Relaxed structures from a DFT study of As in place of N at the 180° domain wall on (10-10) in wurtzite AlN

They can include metastable forms and reference structures, such as a clean host or a free molecule. Learned potentials proposed many of the starting structures, and made any amorphous part.

The defect with the wall at one place (Al216AsN215), relaxed in r2SCAN+rVV10:
432
Lattice="14.9181 0 0 0 12.4148 0 -0.0006 1.5534 24.2525" pbc="T T T"
N 2.723 2.243 0.945
N 7.693 2.243 0.941
Al 9.613 2.243 0.946
N 12.665 2.243 0.941
Al 14.585 2.243 0.949
N 2.724 5.345 0.946
N 7.693 5.346 0.94
Al 9.612 5.346 0.946
N 12.665 5.346 0.941
Al 14.585 5.345 0.949
N 2.724 8.451 0.944
N 7.693 8.451 0.94
Al 9.612 8.451 0.945
N 12.666 8.451 0.939
Al 14.586 8.451 0.947
N 2.723 11.555 0.945
N 7.693 11.554 0.941
Al 9.613 11.554 0.946
N 12.666 11.554 0.94
Al 14.586 11.555 0.949
Al 4.643 2.243 0.951
Al 4.643 5.346 0.952
Al 4.643 8.451 0.95
Al 4.642 11.554 0.951
N 0.251 0.691 1.813
Al 2.139 0.691 1.806
N 5.224 0.691 1.818
Al 7.111 0.691 1.803
N 10.195 0.691 1.813
Al 12.082 0.691 1.801
N 0.252 3.794 1.813
Al 2.139 3.794 1.806
N 5.224 3.794 1.818
Al 7.111 3.794 1.803
N 10.194 3.794 1.812
Al 12.081 3.794 1.8
N 0.253 6.899 1.806
Al 2.14 6.898 1.803
N 5.225 6.899 1.816
Al 7.111 6.898 1.802
N 10.194 6.899 1.81
Al 12.081 6.899 1.796
N 0.252 10.003 1.811
Al 2.139 10.003 1.805
N 5.224 10.002 1.817
Al 7.111 10.002 1.803
N 10.195 10.002 1.812
Al 12.082 10.002 1.799
N 2.727 0.691 3.604
Al 4.621 0.691 3.61
N 7.698 0.691 3.602
Al 9.593 0.691 3.605
N 12.672 0.691 3.597
Al 14.567 0.691 3.603
N 2.727 3.793 3.604
Al 4.622 3.794 3.61
N 7.698 3.794 3.601
Al 9.592 3.795 3.604
N 12.672 3.795 3.597
Al 14.568 3.794 3.602
N 2.729 6.899 3.6
Al 4.623 6.899 3.607
N 7.698 6.899 3.6
Al 9.591 6.899 3.602
N 12.671 6.899 3.591
Al 14.567 6.899 3.592
N 2.727 10.004 3.603
Al 4.622 10.003 3.609
N 7.698 10.003 3.601
Al 9.592 10.002 3.604
N 12.672 10.002 3.596
Al 14.568 10.003 3.601
N 0.24 2.242 4.49
Al 2.138 2.242 4.497
N 5.211 2.243 4.5
Al 7.108 2.243 4.494
N 10.184 2.244 4.492
Al 12.082 2.243 4.487
Al 2.141 5.347 4.492
N 5.212 5.347 4.497
Al 7.109 5.347 4.492
N 10.182 5.348 4.49
Al 12.081 5.349 4.482
N 0.242 5.351 4.478
N 0.242 8.447 4.478
Al 2.141 8.45 4.491
N 10.183 8.449 4.49
Al 12.081 8.449 4.481
N 5.212 8.45 4.497
Al 7.109 8.45 4.492
N 0.24 11.555 4.49
Al 2.138 11.555 4.497
N 5.21 11.554 4.499
Al 7.109 11.554 4.494
N 10.184 11.553 4.492
Al 12.082 11.554 4.487
N 2.721 2.241 6.292
Al 4.618 2.242 6.292
N 7.692 2.243 6.287
Al 9.589 2.244 6.283
N 12.668 2.245 6.279
Al 14.568 2.243 6.28
N 2.727 5.349 6.285
Al 4.622 5.348 6.289
N 7.693 5.348 6.285
Al 9.589 5.349 6.281
N 12.668 5.352 6.27
Al 14.566 5.356 6.261
N 2.726 8.449 6.285
Al 4.622 8.449 6.289
N 7.693 8.45 6.285
Al 9.589 8.448 6.281
N 12.668 8.445 6.27
Al 14.566 8.441 6.26
N 2.721 11.557 6.292
Al 4.618 11.555 6.291
N 7.692 11.554 6.287
Al 9.589 11.554 6.282
N 12.668 11.552 6.279
Al 14.568 11.555 6.279
N 0.242 3.811 7.14
N 0.242 9.986 7.14
N 0.231 0.691 7.18
Al 2.13 0.691 7.193
N 5.202 0.691 7.187
Al 7.098 0.691 7.179
N 10.18 0.691 7.172
Al 12.078 0.691 7.169
Al 2.14 3.797 7.18
N 5.207 3.796 7.183
Al 7.102 3.796 7.179
N 10.176 3.798 7.173
Al 12.071 3.803 7.158
N 0.237 6.899 7.167
Al 2.137 6.899 7.178
N 5.209 6.899 7.185
Al 7.105 6.899 7.18
N 10.179 6.899 7.178
Al 12.076 6.899 7.168
Al 2.14 10 7.18
N 5.207 10.002 7.183
Al 7.102 10.001 7.179
N 10.176 9.999 7.173
Al 12.071 9.995 7.158
N 12.66 3.811 8.943
Al 14.56 3.835 8.906
N 12.66 9.987 8.943
Al 14.56 9.963 8.906
N 2.716 0.691 8.992
Al 4.622 0.691 8.986
N 7.686 0.691 8.966
Al 9.575 0.691 8.959
N 12.652 0.691 8.967
Al 14.555 0.691 8.978
N 2.726 3.797 8.976
Al 4.624 3.796 8.978
N 7.688 3.802 8.97
Al 9.58 3.804 8.965
N 2.721 6.899 8.972
Al 4.62 6.899 8.978
N 7.694 6.899 8.971
Al 9.59 6.899 8.972
N 12.665 6.899 8.959
Al 14.564 6.899 8.955
N 2.726 10.001 8.976
Al 4.624 10.001 8.978
N 7.688 9.996 8.97
Al 9.58 9.994 8.965
N 10.145 2.247 9.847
N 0.231 2.301 9.789
Al 12.026 2.259 9.815
N 0.231 11.497 9.789
Al 12.026 11.539 9.815
N 10.145 11.551 9.847
Al 2.131 2.248 9.883
N 5.225 2.245 9.868
Al 7.118 2.244 9.864
Al 2.136 5.348 9.867
N 5.209 5.349 9.873
N 10.176 5.348 9.87
N 0.231 5.356 9.859
Al 7.101 5.35 9.864
Al 12.07 5.352 9.853
N 0.231 8.441 9.859
Al 2.136 8.45 9.867
N 5.209 8.449 9.873
Al 7.101 8.447 9.864
N 10.176 8.45 9.87
Al 12.07 8.446 9.853
Al 2.131 11.549 9.883
N 5.225 11.552 9.868
Al 7.118 11.553 9.864
Al 14.438 2.544 11.495
Al 14.438 11.254 11.495
N 12.577 2.331 11.59
N 12.668 5.364 11.648
N 12.668 8.434 11.648
N 12.577 11.467 11.59
N 7.712 2.237 11.663
Al 9.613 2.236 11.671
N 2.788 2.269 11.666
Al 4.662 2.269 11.666
Al 4.63 5.348 11.676
N 2.743 5.351 11.661
N 7.702 5.354 11.655
Al 9.582 5.354 11.67
Al 14.559 5.404 11.664
N 2.743 8.447 11.661
Al 4.63 8.45 11.676
N 7.702 8.444 11.655
Al 9.582 8.443 11.67
Al 14.559 8.394 11.664
N 2.788 11.529 11.666
Al 4.662 11.529 11.666
N 7.712 11.561 11.663
Al 9.613 11.562 11.671
Al 2.154 3.801 12.532
N 5.234 3.807 12.545
Al 7.152 3.798 12.535
Al 12.043 3.831 12.526
N 0.235 3.891 12.534
N 0.245 6.899 12.548
Al 2.163 6.899 12.535
N 5.206 6.899 12.545
Al 7.123 6.899 12.533
N 10.167 6.899 12.543
Al 12.08 6.899 12.529
N 0.235 9.907 12.534
Al 2.154 9.997 12.532
N 5.234 9.991 12.545
Al 7.152 10 12.535
Al 12.043 9.967 12.527
Al 7.125 13.106 12.538
N 10.222 13.106 12.524
Al 12.204 13.106 12.515
N 10.139 3.81 12.552
N 10.139 9.988 12.552
As 0.049 13.106 12.586
Al 2.386 13.106 12.602
N 5.182 13.106 12.553
Al 0.335 3.791 14.425
N 2.257 3.788 14.415
Al 5.335 3.805 14.422
N 7.249 3.798 14.415
Al 10.273 3.792 14.43
N 12.204 3.791 14.404
Al 0.338 6.899 14.425
N 2.259 6.899 14.415
Al 5.31 6.899 14.422
N 7.232 6.899 14.413
Al 10.281 6.899 14.423
N 12.202 6.899 14.407
Al 0.335 10.008 14.425
N 2.257 10.011 14.415
Al 5.334 9.993 14.422
N 7.249 10 14.415
Al 10.273 10.007 14.43
N 12.204 10.008 14.404
Al 5.31 13.107 14.44
N 7.227 13.107 14.414
Al 10.305 13.107 14.402
N 12.201 13.107 14.423
N 2.373 13.107 14.512
Al 0.476 13.107 14.764
Al 7.819 2.241 15.28
N 9.704 2.237 15.289
Al 12.801 2.238 15.283
Al 2.887 2.279 15.326
N 4.763 2.263 15.307
Al 2.839 5.347 15.278
N 4.729 5.348 15.292
N 9.705 5.35 15.296
Al 12.786 5.345 15.274
N 14.675 5.348 15.296
Al 7.819 5.35 15.281
Al 7.819 8.448 15.281
N 9.705 8.449 15.296
Al 2.839 8.452 15.278
N 4.729 8.451 15.292
Al 12.786 8.453 15.274
N 14.675 8.45 15.296
Al 2.887 11.52 15.327
N 4.763 11.536 15.307
Al 7.819 11.557 15.28
N 9.704 11.562 15.289
Al 12.801 11.56 15.283
N 14.695 2.287 15.402
N 14.695 11.511 15.402
Al 5.346 2.249 17.1
N 7.236 2.244 17.084
Al 10.306 2.241 17.083
N 12.2 2.246 17.085
N 2.263 2.253 17.115
N 2.253 5.346 17.082
Al 5.331 5.349 17.087
N 7.226 5.348 17.079
Al 10.305 5.348 17.087
N 12.199 5.348 17.077
Al 0.354 5.35 17.092
Al 0.354 8.448 17.092
Al 5.331 8.45 17.087
N 2.253 8.452 17.082
N 7.226 8.451 17.079
Al 10.305 8.45 17.087
N 12.199 8.451 17.077
N 2.263 11.546 17.115
Al 5.346 11.55 17.1
N 7.236 11.555 17.084
Al 10.306 11.558 17.083
N 12.2 11.553 17.085
Al 0.366 2.28 17.17
Al 0.366 11.519 17.17
Al 2.848 3.808 17.994
N 4.745 3.801 17.984
Al 7.818 3.798 17.973
N 9.715 3.796 17.975
Al 12.781 3.8 17.98
N 14.679 3.823 18.02
Al 2.838 6.899 17.975
N 4.737 6.899 17.977
Al 7.813 6.899 17.973
N 9.711 6.899 17.977
Al 12.786 6.899 17.972
N 14.684 6.899 17.982
Al 2.848 9.991 17.994
N 4.745 9.998 17.984
Al 7.818 10.001 17.973
N 9.715 10.003 17.975
Al 12.781 9.999 17.98
N 14.679 9.976 18.02
Al 2.851 13.107 17.992
N 4.748 13.107 17.98
Al 7.821 13.107 17.976
N 9.716 13.107 17.978
Al 12.787 13.107 17.977
N 14.693 13.107 18.006
Al 0.353 3.808 19.799
N 2.253 3.801 19.783
Al 5.33 3.799 19.776
N 7.227 3.796 19.767
Al 10.297 3.796 19.77
N 12.194 3.797 19.773
Al 0.351 6.899 19.777
N 2.251 6.899 19.77
Al 5.326 6.899 19.771
N 7.224 6.9 19.766
Al 10.298 6.899 19.77
N 12.196 6.899 19.766
Al 0.354 9.991 19.799
N 2.253 9.998 19.783
Al 5.33 10.001 19.777
N 7.227 10.003 19.767
Al 10.297 10.003 19.77
N 12.194 10.002 19.773
Al 0.356 13.107 19.796
N 2.255 13.107 19.783
Al 5.33 13.107 19.776
N 7.227 13.107 19.769
Al 10.3 13.107 19.77
N 12.199 13.107 19.771
Al 2.845 2.246 20.666
N 4.74 2.245 20.666
Al 7.816 2.244 20.657
N 9.71 2.244 20.663
Al 12.786 2.245 20.66
N 14.683 2.248 20.676
N 4.738 5.35 20.667
Al 7.815 5.349 20.656
N 9.709 5.348 20.662
Al 12.785 5.35 20.66
Al 2.844 5.352 20.666
N 14.68 5.356 20.679
Al 2.844 8.447 20.666
N 4.738 8.449 20.667
Al 12.785 8.449 20.66
N 14.68 8.443 20.679
Al 7.815 8.45 20.656
N 9.709 8.451 20.662
Al 2.845 11.553 20.666
N 4.74 11.554 20.666
Al 7.816 11.555 20.657
N 9.71 11.556 20.663
Al 12.787 11.554 20.659
N 14.683 11.552 20.675
N 7.214 2.244 22.45
N 7.214 5.348 22.449
N 7.214 8.451 22.449
N 7.214 11.555 22.449
Al 0.354 2.246 22.471
N 2.242 2.245 22.457
Al 5.327 2.245 22.464
Al 10.298 2.244 22.461
N 12.185 2.245 22.452
N 2.241 5.349 22.457
Al 5.327 5.348 22.465
Al 10.297 5.348 22.461
N 12.184 5.348 22.452
Al 0.353 5.351 22.471
Al 0.353 8.448 22.471
N 2.241 8.45 22.457
Al 5.327 8.451 22.464
Al 10.297 8.451 22.46
N 12.184 8.451 22.452
Al 0.354 11.554 22.47
N 2.242 11.555 22.457
Al 5.327 11.555 22.464
Al 10.298 11.555 22.461
N 12.185 11.555 22.451
Al 2.824 3.797 23.322
N 4.744 3.796 23.326
Al 7.795 3.796 23.316
N 9.714 3.796 23.322
Al 12.767 3.797 23.317
N 14.688 3.797 23.327
Al 2.825 6.899 23.323
N 4.745 6.9 23.327
Al 7.795 6.9 23.316
N 9.714 6.9 23.322
Al 12.767 6.899 23.317
N 14.687 6.899 23.33
Al 2.825 10.003 23.321
N 4.744 10.003 23.325
Al 7.795 10.004 23.315
N 9.714 10.004 23.322
Al 12.767 10.003 23.315
N 14.687 10.002 23.325
Al 2.824 13.107 23.321
N 4.744 13.107 23.326
Al 7.795 13.107 23.316
N 9.715 13.107 23.322
Al 12.767 13.107 23.317
N 14.688 13.107 23.326

The defect with the wall at one place (Al216AsN215), relaxed in r2SCAN+rVV10:
432
Lattice="14.9181 0 0 0 12.4148 0 -0.0006 1.5534 24.2525" pbc="T T T"
N 2.723 2.242 0.943
Al 4.642 2.242 0.949
N 7.694 2.243 0.943
Al 9.613 2.243 0.948
N 12.667 2.243 0.942
Al 14.587 2.242 0.948
N 2.724 5.345 0.943
Al 4.643 5.346 0.949
N 7.694 5.346 0.943
Al 9.613 5.346 0.948
N 12.666 5.346 0.942
Al 14.586 5.345 0.948
N 2.723 8.451 0.942
Al 4.642 8.45 0.948
N 7.694 8.45 0.942
Al 9.613 8.45 0.947
N 12.667 8.451 0.941
Al 14.587 8.451 0.946
N 2.723 11.554 0.942
Al 4.642 11.554 0.949
N 7.694 11.554 0.943
Al 9.614 11.554 0.948
N 12.667 11.554 0.942
Al 14.587 11.554 0.948
N 0.253 0.691 1.812
Al 2.14 0.691 1.804
N 5.225 0.691 1.815
Al 7.112 0.691 1.804
N 10.197 0.691 1.814
Al 12.084 0.691 1.803
N 0.253 3.793 1.812
Al 2.141 3.794 1.804
N 5.225 3.794 1.815
Al 7.112 3.794 1.804
N 10.197 3.794 1.814
Al 12.084 3.794 1.802
N 0.254 6.898 1.806
Al 2.141 6.898 1.801
N 5.226 6.898 1.813
Al 7.112 6.898 1.803
N 10.196 6.898 1.812
Al 12.083 6.898 1.799
N 0.253 10.003 1.811
Al 2.141 10.002 1.803
N 5.225 10.002 1.814
Al 7.112 10.002 1.804
N 10.197 10.002 1.813
Al 12.084 10.002 1.801
N 2.731 0.691 3.602
Al 4.625 0.691 3.608
N 7.703 0.691 3.602
Al 9.597 0.691 3.606
N 12.676 0.691 3.6
Al 14.571 0.691 3.603
N 2.731 3.793 3.601
Al 4.625 3.794 3.608
N 7.703 3.794 3.602
Al 9.597 3.794 3.606
N 12.676 3.794 3.599
Al 14.571 3.793 3.603
N 2.732 6.898 3.597
Al 4.626 6.898 3.605
N 7.702 6.898 3.6
Al 9.596 6.898 3.604
N 12.675 6.899 3.594
Al 14.57 6.899 3.593
N 2.731 10.003 3.601
Al 4.625 10.002 3.607
N 7.703 10.002 3.601
Al 9.597 10.002 3.605
N 12.676 10.002 3.598
Al 14.571 10.003 3.602
N 0.244 2.242 4.491
Al 2.143 2.242 4.495
N 5.216 2.243 4.497
Al 7.114 2.243 4.494
N 10.19 2.243 4.494
Al 12.088 2.243 4.491
Al 2.144 5.348 4.489
N 5.217 5.347 4.494
Al 7.115 5.347 4.493
N 10.188 5.347 4.493
Al 12.086 5.348 4.486
N 0.246 5.35 4.479
N 0.246 8.447 4.479
Al 2.144 8.449 4.489
N 5.217 8.45 4.494
Al 7.115 8.45 4.492
N 10.188 8.45 4.492
Al 12.086 8.449 4.486
N 0.244 11.555 4.49
Al 2.143 11.555 4.495
N 5.216 11.554 4.497
Al 7.114 11.554 4.494
N 10.19 11.553 4.494
Al 12.088 11.554 4.491
N 2.728 2.241 6.289
Al 4.625 2.243 6.288
N 7.702 2.243 6.287
Al 9.598 2.243 6.285
N 12.676 2.244 6.284
Al 14.575 2.243 6.281
N 2.732 5.349 6.281
Al 4.628 5.348 6.285
N 7.701 5.348 6.285
Al 9.597 5.348 6.283
N 12.674 5.351 6.276
Al 14.571 5.355 6.263
N 2.732 8.448 6.281
Al 4.628 8.449 6.285
N 7.701 8.449 6.285
Al 9.597 8.449 6.283
N 12.674 8.447 6.276
Al 14.571 8.442 6.263
N 2.728 11.556 6.288
Al 4.625 11.554 6.288
N 7.702 11.554 6.286
Al 9.598 11.554 6.285
N 12.676 11.553 6.283
Al 14.575 11.554 6.281
N 0.247 3.811 7.144
N 0.247 9.986 7.144
N 0.24 0.691 7.181
Al 2.139 0.691 7.189
N 5.213 0.691 7.181
Al 7.109 0.691 7.178
N 10.191 0.691 7.176
Al 12.09 0.691 7.176
Al 2.145 3.799 7.176
N 5.216 3.797 7.178
Al 7.112 3.797 7.179
N 10.186 3.797 7.176
Al 12.081 3.8 7.167
N 0.243 6.899 7.167
Al 2.143 6.899 7.177
N 5.216 6.899 7.183
Al 7.112 6.899 7.181
N 10.186 6.899 7.18
Al 12.083 6.899 7.173
Al 2.145 9.998 7.176
N 5.216 10 7.178
Al 7.112 10.001 7.179
N 10.186 10 7.176
Al 12.081 9.997 7.167
Al 14.568 3.832 8.914
Al 14.568 9.966 8.914
N 2.73 0.691 8.986
Al 4.635 0.691 8.977
N 7.706 0.691 8.965
Al 9.591 0.691 8.961
N 12.665 0.691 8.976
Al 14.57 0.691 8.98
N 2.735 3.801 8.967
Al 4.632 3.798 8.97
N 7.703 3.804 8.969
Al 9.593 3.804 8.967
N 12.667 3.805 8.956
N 2.729 6.899 8.97
Al 4.626 6.899 8.975
N 7.701 6.899 8.972
Al 9.596 6.899 8.972
N 12.672 6.899 8.964
Al 14.57 6.899 8.956
N 2.735 9.996 8.966
Al 4.632 9.999 8.97
N 7.703 9.993 8.969
Al 9.593 9.994 8.967
N 12.667 9.992 8.956
N 0.242 2.3 9.793
Al 12.046 2.253 9.838
N 0.242 11.498 9.793
Al 12.046 11.544 9.838
N 5.249 2.247 9.851
Al 7.137 2.245 9.86
N 10.16 2.245 9.858
Al 2.148 2.253 9.877
Al 2.144 5.348 9.869
N 5.216 5.348 9.873
N 10.185 5.349 9.87
N 0.239 5.357 9.859
Al 7.111 5.35 9.869
Al 12.08 5.352 9.863
N 0.239 8.441 9.859
Al 2.144 8.45 9.869
N 5.216 8.449 9.873
Al 7.111 8.447 9.869
N 10.185 8.448 9.87
Al 12.08 8.446 9.863
Al 2.148 11.545 9.877
N 5.249 11.55 9.851
Al 7.137 11.552 9.86
N 10.16 11.552 9.858
Al 14.46 2.495 11.516
Al 14.46 11.303 11.516
N 2.839 2.297 11.634
Al 4.707 2.287 11.643
N 12.593 2.301 11.628
N 2.839 11.501 11.635
Al 4.707 11.51 11.643
N 12.594 11.497 11.628
N 7.703 2.242 11.667
Al 9.613 2.239 11.67
N 2.736 5.351 11.663
Al 4.633 5.351 11.669
N 7.702 5.355 11.66
Al 9.592 5.355 11.663
N 12.666 5.358 11.657
Al 14.568 5.396 11.657
N 2.736 8.447 11.663
Al 4.633 8.447 11.669
N 7.702 8.443 11.66
Al 9.592 8.443 11.663
N 12.666 8.439 11.657
Al 14.568 8.402 11.657
N 7.703 11.556 11.667
Al 9.613 11.558 11.67
Al 2.144 3.792 12.549
Al 2.144 10.006 12.549
N 5.248 3.816 12.575
Al 7.133 3.806 12.563
N 10.159 3.807 12.57
Al 12.042 3.824 12.561
N 0.241 3.881 12.553
N 0.249 6.899 12.57
Al 2.144 6.899 12.557
N 5.215 6.899 12.568
Al 7.107 6.899 12.559
N 10.182 6.899 12.567
Al 12.073 6.899 12.559
N 0.241 9.917 12.553
N 5.248 9.982 12.575
Al 7.133 9.992 12.563
N 10.159 9.99 12.57
Al 12.042 9.974 12.561
As 0.283 13.106 12.595
Al 2.55 13.106 12.565
N 5.196 13.106 12.568
Al 7.115 13.106 12.561
N 10.215 13.106 12.566
Al 12.147 13.106 12.557
N 12.667 3.793 14.348
N 12.683 6.899 14.349
N 12.667 10.005 14.348
N 2.732 3.782 14.353
Al 4.631 3.794 14.367
N 7.712 3.808 14.359
Al 9.588 3.81 14.373
Al 14.563 3.789 14.362
N 2.73 6.899 14.355
Al 4.618 6.899 14.367
N 7.707 6.899 14.354
Al 9.595 6.899 14.368
Al 14.574 6.899 14.367
N 2.732 10.016 14.353
Al 4.631 10.004 14.367
N 7.712 9.99 14.359
Al 9.588 9.988 14.373
Al 14.563 10.009 14.362
N 2.841 13.106 14.433
Al 4.701 13.106 14.424
N 7.713 13.106 14.353
Al 9.609 13.106 14.363
N 12.59 13.106 14.429
Al 14.439 13.106 14.703
Al 2.148 2.233 15.24
N 5.249 2.264 15.242
Al 7.159 2.254 15.235
N 10.139 2.257 15.248
Al 12.044 2.27 15.243
N 0.226 5.345 15.235
Al 2.148 5.341 15.222
N 5.2 5.35 15.234
Al 7.118 5.352 15.226
N 10.184 5.353 15.235
Al 12.104 5.351 15.226
N 5.2 8.448 15.234
Al 7.118 8.446 15.226
N 10.184 8.445 15.235
Al 12.104 8.447 15.226
N 0.226 8.453 15.235
Al 2.148 8.457 15.222
N 5.249 11.534 15.242
Al 7.159 11.544 15.235
N 10.139 11.541 15.249
Al 12.045 11.528 15.243
Al 2.148 11.565 15.24
N 0.217 2.287 15.333
N 0.217 11.511 15.334
N 2.271 2.244 17.127
N 7.246 2.245 17.115
Al 10.26 2.247 17.129
Al 5.326 2.25 17.117
N 12.182 2.25 17.117
Al 0.333 5.346 17.114
N 2.254 5.344 17.102
Al 5.305 5.35 17.111
N 7.225 5.349 17.104
N 12.203 5.348 17.105
Al 10.283 5.35 17.113
Al 5.305 8.449 17.111
N 7.225 8.449 17.104
Al 10.283 8.448 17.113
Al 0.333 8.452 17.114
N 2.254 8.454 17.103
N 12.203 8.45 17.105
Al 5.326 11.548 17.117
N 12.182 11.549 17.117
N 2.271 11.554 17.127
N 7.246 11.553 17.115
Al 10.26 11.551 17.129
Al 0.36 2.268 17.182
Al 0.36 11.531 17.182
Al 2.846 3.801 17.975
N 4.732 3.799 17.984
Al 7.81 3.803 17.974
N 9.695 3.805 17.989
Al 12.779 3.798 17.977
N 14.666 3.812 18.013
Al 2.833 6.899 17.965
N 4.721 6.899 17.981
Al 7.809 6.899 17.967
N 9.697 6.899 17.981
Al 12.786 6.899 17.97
N 14.672 6.899 17.983
Al 2.846 9.998 17.975
N 4.732 10 17.984
Al 7.81 9.995 17.974
N 9.695 9.993 17.989
Al 12.779 10 17.977
N 14.666 9.986 18.013
Al 2.857 13.107 17.977
N 4.743 13.107 17.979
Al 7.812 13.107 17.98
N 9.695 13.107 17.994
Al 12.771 13.107 17.973
N 14.666 13.107 17.997
Al 0.352 3.805 19.796
N 2.248 3.799 19.774
Al 5.324 3.798 19.779
N 7.219 3.798 19.772
Al 10.294 3.799 19.782
N 12.189 3.798 19.775
Al 0.349 6.899 19.778
N 2.246 6.899 19.767
Al 5.321 6.899 19.775
N 7.218 6.899 19.767
Al 10.294 6.899 19.776
N 12.191 6.899 19.768
Al 0.351 9.993 19.796
N 2.248 10 19.774
Al 5.324 10.001 19.779
N 7.219 10.001 19.772
Al 10.294 10 19.782
N 12.189 10.001 19.775
Al 0.351 13.107 19.791
N 2.249 13.107 19.774
Al 5.326 13.107 19.779
N 7.22 13.107 19.776
Al 10.295 13.107 19.785
N 12.19 13.107 19.775
Al 2.838 2.245 20.659
N 4.733 2.244 20.664
Al 7.809 2.246 20.66
N 9.704 2.246 20.667
Al 12.781 2.245 20.66
N 14.678 2.246 20.671
N 4.733 5.349 20.665
Al 7.808 5.35 20.658
Al 12.781 5.35 20.66
Al 2.837 5.35 20.659
N 9.704 5.35 20.667
N 14.676 5.354 20.675
Al 2.837 8.448 20.659
N 4.733 8.45 20.665
Al 7.808 8.449 20.658
N 9.703 8.449 20.667
Al 12.781 8.449 20.66
N 14.676 8.445 20.675
Al 2.838 11.554 20.659
N 4.733 11.555 20.664
Al 7.809 11.553 20.659
N 9.704 11.553 20.667
Al 12.781 11.554 20.659
N 14.678 11.553 20.671
Al 0.352 2.245 22.468
N 2.239 2.245 22.453
Al 5.324 2.244 22.463
N 7.21 2.245 22.453
Al 10.296 2.245 22.465
N 12.182 2.244 22.453
N 2.239 5.349 22.453
Al 5.324 5.348 22.463
N 7.21 5.348 22.452
Al 10.295 5.348 22.464
N 12.182 5.348 22.453
Al 0.351 5.35 22.468
Al 0.351 8.449 22.469
N 2.239 8.45 22.453
Al 5.324 8.451 22.463
N 7.21 8.451 22.452
Al 10.295 8.45 22.464
N 12.182 8.45 22.453
Al 0.352 11.555 22.467
N 2.239 11.555 22.453
Al 5.324 11.555 22.463
N 7.21 11.555 22.453
Al 10.296 11.555 22.465
N 12.182 11.555 22.453
Al 2.822 3.797 23.318
N 4.742 3.796 23.324
Al 7.793 3.796 23.318
N 9.713 3.796 23.325
Al 12.766 3.797 23.318
N 14.686 3.797 23.325
Al 2.823 6.899 23.319
N 4.742 6.899 23.325
Al 7.793 6.899 23.318
N 9.712 6.899 23.325
Al 12.766 6.899 23.318
N 14.685 6.899 23.328
Al 2.822 10.003 23.318
N 4.741 10.003 23.323
Al 7.793 10.003 23.318
N 9.712 10.003 23.324
Al 12.766 10.003 23.317
N 14.686 10.003 23.323
Al 2.822 13.107 23.318
N 4.741 13.107 23.324
Al 7.793 13.107 23.318
N 9.713 13.107 23.324
Al 12.766 13.107 23.318
N 14.686 13.107 23.325
